Relaxed surfaces of Tl2OsO2Cl4 (I4/mmm)

Miller indices refer to the conventional cell with roughly a = 7.3 Å, c = 8.9 Å. A slab's termination, or an adsorbate's site, needn't be the most stable one. Unless it was free, the lattice is the bulk crystal's, which may come from another functional.

A (101) slab (12 Cl, 6 O, 3 Os and 6 Tl atoms), relaxed in r2SCAN+rVV10 with the first 9 atoms held:
27
Lattice="6.5575 0 0 2.878 5.8922 0 0 0 27.9643" pbc="T T F"
Tl 4.08 2.548 12.626
Cl 7.359 2.599 12.659
Cl 5.565 5.472 12.659
O 8.509 5.314 12.898
Os 7.359 4.595 13.982
O 6.209 3.877 15.066
Cl 4.481 0.7 15.305
Tl 1.202 0.751 15.339
Cl 2.596 3.719 15.305
Cl 3.872 0.438 7.078
Cl 2.092 3.287 7.078
Tl 0.585 0.365 7.54
O 5.049 3.153 7.719
Os 3.726 2.327 8.477
O 2.528 1.579 9.493
Tl 6.896 4.306 9.83
Cl 5.406 1.344 9.943
Cl 3.58 4.267 9.943
Cl 6.434 1.955 18.021
Cl 4.58 4.923 18.021
Tl 7.822 4.884 18.135
O 2.754 1.72 18.472
Os 1.556 0.972 19.487
O 0.233 0.146 20.245
Tl 4.698 2.933 20.424
Cl 3.19 0.012 20.886
Cl 1.411 2.861 20.886

A (213) slab (20 Cl, 10 O, 5 Os and 10 Tl atoms), relaxed in r2SCAN+rVV10 with the first 17 atoms held:
45
Lattice="6.5575 0 0 -2.878 15.0911 0 0 0 25.9727" pbc="T T F"
Tl 1.202 4.503 11.398
Cl 4.481 4.563 11.384
Cl -0.191 12.058 11.437
O 2.753 12.119 11.717
O 3.331 7.182 12.138
Cl -0.282 7.244 12.418
Cl 1.603 14.739 12.47
Tl -1.676 14.798 12.457
Os 1.603 12.4 12.986
Tl -1.676 10.002 13.516
Cl 1.603 10.061 13.503
Cl -0.191 2.465 13.555
O 2.753 2.526 13.835
O 0.453 12.68 14.256
Cl 3.397 12.742 14.536
Cl 1.603 5.146 14.588
Tl 4.882 5.205 14.575
Cl 5.693 1.029 7.121
O 2.17 1.093 7.716
Cl 0.824 3.706 8.194
Tl 4.112 3.596 8.402
Os 0.787 1.377 8.717
Cl 2.724 6.54 9.272
Cl -2.126 14.134 9.287
Tl 1.166 14.372 9.284
O -0.856 6.593 9.676
O -0.31 1.681 10.031
Cl 4.465 9.233 10.307
Cl 2.556 1.767 10.435
Tl 1.218 9.126 10.488
Os 4.455 6.914 10.833
Os 1.629 2.794 15.14
Tl 4.866 0.583 15.485
Cl 3.528 7.941 15.538
Cl 1.619 0.475 15.665
O -0.163 8.028 15.942
O 0.382 3.115 16.297
Cl 3.36 3.169 16.701
Tl 2.04 10.428 16.688
Cl -1.226 10.665 16.685
Os -1.261 8.331 17.255
Tl 1.971 6.112 17.571
Cl 5.26 6.003 17.779
O 3.914 8.615 18.257
Cl 0.39 8.68 18.852

A (101) slab (16 Cl, 8 O, 4 Os and 8 Tl atoms), relaxed in r2SCAN+rVV10 with the first 10 atoms held:
36
Lattice="6.5575 0 0 2.878 5.8922 0 0 0 33.39" pbc="T T F"
Os 7.359 4.595 13.982
O 6.209 3.877 15.066
Cl 4.481 0.7 15.305
Tl 1.202 0.751 15.339
Cl 2.596 3.719 15.305
Cl 6.366 1.877 18.085
Tl 7.76 4.846 18.051
Cl 4.481 4.896 18.085
O 2.753 1.719 18.324
Os 1.603 1.001 19.408
Cl 3.819 0.407 7.09
Cl 2.042 3.253 7.09
Tl 0.525 0.328 7.579
O 4.988 3.115 7.749
Os 3.663 2.288 8.504
O 2.448 1.529 9.491
Tl 6.824 4.262 9.793
Cl 5.327 1.299 9.978
Cl 3.506 4.216 9.978
Cl 7.375 2.618 12.638
Cl 5.589 5.478 12.638
Tl 4.106 2.564 12.707
O 8.538 5.332 12.944
O 0.424 0.265 20.446
Tl 4.856 3.032 20.683
Cl 3.373 0.119 20.752
Cl 1.587 2.978 20.752
Cl 5.456 1.38 23.412
Cl 3.635 4.297 23.412
Tl 2.138 1.335 23.597
O 6.513 4.067 23.899
Os 5.299 3.309 24.886
O 3.974 2.481 25.641
Tl 8.437 5.268 25.811
Cl 6.92 2.343 26.3
Cl 5.143 5.189 26.3
